Relaxed structures: P-3m1 Ag2F(01-11) on Cmce FeSi2(110)

5 cells of Ag2F(01-11) on 2 of FeSi2(110), with [5-1-4-3] along [1-1-2]; the film is strained by +4.3% and −0.6% in the plane and −1.3% along its normal. The learned potential PET-MAD placed the film on the substrate, for up to three pairs of terminations. DFT then relaxed up to 6 Å on each side of the interface, with the rest of the substrate held and the rest of the film rigid, and the same atoms of each slab alone.

The interface (50 Ag, 25 F, 64 Fe and 128 Si atoms), relaxed in r2SCAN+rVV10:
267
Lattice="6.2298 7.7428 0 -6.2298 7.7428 0 0 0 48" pbc="T T F"
Si -1.435 2.154 6.873
Si 1.731 3.487 6.91
Si -1.435 9.897 6.873
Si 1.731 11.23 6.91
Si -4.223 7.396 7.071
Si 2.007 7.396 7.071
Si -1.052 5.646 7.199
Si -1.052 13.388 7.199
Fe 0.629 1.52 7.466
Fe 0.629 9.262 7.466
Fe -1.962 7.782 7.591
Fe 4.267 7.782 7.591
Fe -2.488 3.915 7.938
Fe -2.488 11.658 7.938
Fe 1.194 5.393 8.058
Fe 1.194 13.135 8.058
Si -3.396 9.511 8.191
Si 2.834 9.511 8.191
Si -0.211 3.582 8.372
Si -0.211 11.325 8.372
Si 0.032 7.351 8.609
Si 0.032 15.094 8.609
Si -2.948 6.026 8.727
Si 3.282 6.026 8.727
Si 0.871 1.771 9.739
Si 0.871 9.514 9.739
Si -2.097 8.123 9.839
Si 4.133 8.123 9.839
Si -1.893 4.256 10.116
Si -1.893 11.999 10.116
Si 1.305 5.977 10.26
Si 1.305 13.72 10.26
Fe -3.259 10.154 10.437
Fe 2.971 10.154 10.437
Fe 0.382 3.868 10.583
Fe 0.382 11.611 10.583
Fe -0.121 7.742 10.957
Fe 6.109 7.742 10.957
Fe -2.716 6.281 11.101
Fe 3.514 6.281 11.101
Si -1.033 2.113 11.227
Si -1.033 9.856 11.227
Si -4.082 8.116 11.378
Si 2.148 8.116 11.378
Si 2.365 4.253 11.674
Si 2.365 11.996 11.674
Si -0.609 5.629 11.755
Si -0.609 13.372 11.755
Si -2.984 9.857 12.75
Si 3.246 9.857 12.75
Si 0.268 3.487 12.847
Si 0.268 11.229 12.847
Si -5.738 7.358 13.131
Si 0.492 7.358 13.131
Si -2.561 5.629 13.288
Si 3.669 5.629 13.288
Fe -0.879 1.452 13.421
Fe -0.879 9.195 13.421
Fe -3.467 7.743 13.564
Fe 2.763 7.743 13.564
Fe 2.25 3.871 13.967
Fe 2.25 11.614 13.967
Fe -0.338 5.323 14.111
Fe -0.338 13.066 14.111
Si 1.344 1.758 14.243
Si 1.344 9.5 14.243
Si -1.709 3.487 14.4
Si -1.709 11.229 14.4
Si -1.486 7.358 14.684
Si 4.744 7.358 14.684
Si -4.463 5.985 14.781
Si 1.767 5.985 14.781
Si -0.608 1.758 15.776
Si -0.608 9.5 15.776
Si -3.585 8.128 15.873
Si 2.644 8.128 15.873
Si -3.362 4.256 16.157
Si 2.868 4.256 16.157
Si -0.185 5.985 16.314
Si -0.185 13.728 16.314
Fe 1.497 2.42 16.447
Fe 1.497 10.162 16.447
Fe -1.091 3.871 16.59
Fe -1.091 11.614 16.59
Fe -1.604 7.743 16.993
Fe 4.626 7.743 16.993
Fe -4.191 6.291 17.136
Fe 2.038 6.291 17.136
Si -2.51 9.857 17.269
Si 3.72 9.857 17.269
Si -5.563 8.128 17.426
Si 0.667 8.128 17.426
Si 0.89 4.256 17.71
Si 0.89 11.999 17.71
Si -2.087 5.629 17.807
Si 4.143 5.629 17.807
Si -4.462 9.857 18.802
Si 1.768 9.857 18.802
Si -1.209 3.487 18.899
Si -1.209 11.229 18.899
Si -0.986 7.358 19.183
Si 5.244 7.358 19.183
Si -4.039 5.629 19.34
Si 2.191 5.629 19.34
Fe -2.357 9.195 19.473
Fe 3.873 9.195 19.473
Fe -4.944 7.743 19.616
Fe 1.285 7.743 19.616
Fe 0.772 3.871 20.019
Fe 0.772 11.614 20.019
Fe -1.815 5.323 20.163
Fe -1.816 13.066 20.163
Si -0.134 1.758 20.295
Si -0.134 9.5 20.295
Si -3.187 11.229 20.452
Si 3.043 11.229 20.452
Si -2.963 7.358 20.736
Si 3.267 7.358 20.736
Si 0.289 5.985 20.833
Si 0.289 13.728 20.833
Si -2.086 9.5 21.828
Si 4.144 9.5 21.828
Si -5.063 8.128 21.925
Si 1.167 8.128 21.925
Si 1.39 4.256 22.209
Si 1.39 11.999 22.209
Si -1.663 5.985 22.366
Si 4.567 5.985 22.366
Fe 0.019 2.42 22.499
Fe 0.019 10.162 22.499
Fe -2.568 3.871 22.642
Fe -2.568 11.614 22.642
Fe -3.082 7.743 23.045
Fe 3.148 7.743 23.045
Fe 0.561 6.291 23.188
Fe 0.56 14.034 23.188
Si -3.987 9.857 23.321
Si 2.242 9.857 23.321
Si -0.811 8.128 23.478
Si 5.419 8.128 23.478
Si -0.587 4.256 23.762
Si -0.587 11.999 23.762
Si -3.565 5.629 23.859
Si 2.665 5.629 23.859
Si 0.287 2.112 24.851
Si -2.688 3.492 24.947
Si 0.286 9.856 24.854
Si -2.685 11.226 24.953
Si -2.457 7.359 25.239
Si 3.76 7.359 25.238
Si 0.711 5.637 25.395
Si 0.71 13.371 25.391
Fe -3.831 9.187 25.517
Fe 2.392 9.196 25.522
Fe 6.037 7.74 25.664
Fe -0.191 7.753 25.682
Fe -0.708 3.875 26.057
Fe -0.711 11.613 26.074
Fe -3.295 5.337 26.214
Fe 2.929 5.329 26.211
Si 4.606 9.499 26.34
Si -1.6 9.492 26.378
Si 1.563 3.484 26.481
Si 1.566 11.227 26.491
Si -4.448 7.351 26.786
Si 1.783 7.375 26.802
Si -1.182 5.989 26.894
Si -1.201 13.726 26.881
Si -3.581 9.463 27.846
Si 2.648 9.496 27.908
Si -0.3 8.13 28.044
Si 5.915 8.117 27.97
Si -0.069 4.224 28.247
Si -0.08 11.956 28.271
Si -3.151 5.997 28.439
Si 3.055 6.003 28.438
Fe -1.459 2.389 28.516
Fe 2.202 3.826 28.621
Fe -1.49 10.112 28.61
Fe 2.218 11.626 28.609
Fe -4.574 7.723 29.115
Fe 1.66 7.726 29.114
Fe -0.888 6.251 29.208
Fe -0.934 14.013 29.169
Si 0.712 2.134 29.306
Si 0.772 9.951 29.394
Si -2.296 8.051 29.532
Si 3.96 8.139 29.505
Si -2.06 4.273 29.696
Si -2.056 12.049 29.686
Si 1.185 5.548 29.845
Si 1.139 13.324 29.814
Ag -3.421 9.999 30.832
F 1.379 7.809 31.141
F 0.954 10.19 31.051
Ag -0.919 2.616 31.331
Ag 6.167 7.772 31.261
F 1.623 5.322 31.405
F 1.101 12.85 31.443
Ag -3.536 7.351 31.742
Ag -0.888 8.197 31.662
Ag -1.094 5.484 31.789
Ag 4.281 5.807 31.786
Ag 3.421 8.458 31.949
Ag -1.152 10.98 31.882
Ag 2.968 11.474 31.943
F 1.131 2.885 32.208
F -4.239 6.751 33.886
Ag -0.024 13.048 33.902
Ag 0.171 0.765 33.959
Ag 0.164 3.909 33.999
Ag 0.149 6.912 33.974
F 2.124 8.53 33.965
F 1.845 11.517 33.973
F 2.065 5.505 34.121
Ag -2.214 8.423 34.11
Ag 0.1 9.873 34.051
Ag 4.115 10.099 34.144
Ag -2.257 5.358 34.214
Ag 4.045 6.977 34.249
Ag -2.396 11.605 34.153
F -4.011 9.825 34.29
Ag 1.161 2.237 36.33
Ag 1.161 5.334 36.33
Ag -5.068 6.883 36.33
Ag 1.161 8.431 36.33
Ag 1.161 11.529 36.33
F -3.137 5.378 36.394
F 3.093 6.927 36.394
F -3.137 8.475 36.394
F 3.093 10.024 36.394
F -3.137 11.572 36.394
Ag -1.21 3.871 36.455
Ag -1.21 6.968 36.455
Ag 5.019 8.517 36.455
Ag -1.21 10.065 36.455
Ag -1.21 13.162 36.455
Ag 2.19 3.826 38.636
Ag -4.04 5.374 38.636
Ag 2.189 6.923 38.636
Ag -4.04 8.471 38.636
Ag 2.19 10.02 38.636
F -2.068 3.843 38.676
F 4.162 5.391 38.676
F -2.068 6.94 38.676
F 4.162 8.488 38.676
F -2.068 10.037 38.676
Ag -0.188 2.287 38.773
Ag -0.188 5.385 38.773
Ag -0.188 8.482 38.773
Ag -0.188 11.579 38.773
Ag -0.188 14.676 38.773
Ag -3.081 3.833 40.933
Ag 3.148 5.381 40.933
Ag -3.081 6.93 40.933
Ag 3.149 8.479 40.933
Ag -3.081 10.027 40.933
Ag 0.752 3.834 41.039
Ag 0.752 6.931 41.039
Ag -5.478 8.48 41.039
Ag 0.752 10.028 41.039
Ag 0.752 13.126 41.039
F -1.169 2.301 41.173
F -1.169 5.398 41.173
F 5.061 6.947 41.173
F -1.169 8.495 41.173
F -1.169 11.592 41.173

The strained slab of P-3m1 Ag2F(01-11) alone (50 Ag and 25 F atoms), relaxed in r2SCAN+rVV10:
75
Lattice="6.2298 7.7428 0 -6.2298 7.7428 0 0 0 23.04" pbc="T T F"
F 1.124 3.806 6.79
F 1.13 6.903 6.79
F -5.103 8.45 6.787
F 1.124 9.998 6.791
F 1.128 13.097 6.789
Ag -0.809 2.252 6.884
Ag -0.809 5.352 6.884
Ag 5.421 6.898 6.884
Ag -0.81 8.445 6.885
Ag -0.81 11.545 6.884
Ag 3.03 5.352 6.996
Ag -3.2 6.902 6.995
Ag 3.031 8.452 6.997
Ag -3.2 10 6.997
Ag 3.031 11.546 6.997
Ag 0.138 0.701 9.149
Ag 0.139 3.8 9.149
Ag 0.139 6.896 9.149
Ag 0.139 9.993 9.149
Ag 0.139 13.091 9.149
F 2.042 5.356 9.249
F -4.188 6.905 9.248
F 2.042 8.453 9.248
F -4.19 10.002 9.248
F 2.041 11.551 9.249
Ag -2.226 5.362 9.28
Ag 4.003 6.909 9.28
Ag -2.226 8.459 9.281
Ag 4.005 10.008 9.281
Ag -2.226 11.555 9.281
Ag 1.143 2.219 11.465
Ag 1.143 5.317 11.465
F -3.156 5.36 11.529
Ag -5.087 6.865 11.465
F 3.074 6.909 11.529
Ag 1.143 8.414 11.465
F -3.156 8.457 11.529
F 3.074 10.006 11.529
Ag 1.142 11.511 11.465
F -3.156 11.555 11.529
Ag -1.229 3.853 11.59
Ag -1.229 6.95 11.59
Ag 5 8.499 11.59
Ag -1.229 10.047 11.59
Ag -1.229 13.144 11.59
F -2.087 3.825 13.812
Ag 2.171 3.808 13.772
Ag -4.059 5.356 13.772
F 4.143 5.373 13.812
F -2.087 6.922 13.812
Ag 2.171 6.905 13.772
Ag -4.059 8.454 13.772
F 4.143 8.47 13.812
F -2.087 10.019 13.812
Ag 2.171 10.002 13.772
Ag -0.207 2.27 13.908
Ag -0.207 5.367 13.908
Ag -0.207 8.464 13.908
Ag -0.207 11.561 13.908
Ag -0.207 14.658 13.908
Ag 3.13 5.364 16.068
Ag -3.1 6.912 16.068
Ag 3.13 8.461 16.068
Ag -3.1 10.009 16.068
Ag 3.13 11.558 16.068
Ag 0.733 3.817 16.175
Ag 0.733 6.914 16.175
Ag -5.497 8.462 16.175
Ag 0.733 10.011 16.175
Ag 0.733 13.108 16.175
F -1.187 2.283 16.308
F -1.188 5.38 16.308
F 5.042 6.929 16.308
F -1.188 8.477 16.308
F -1.188 11.574 16.308
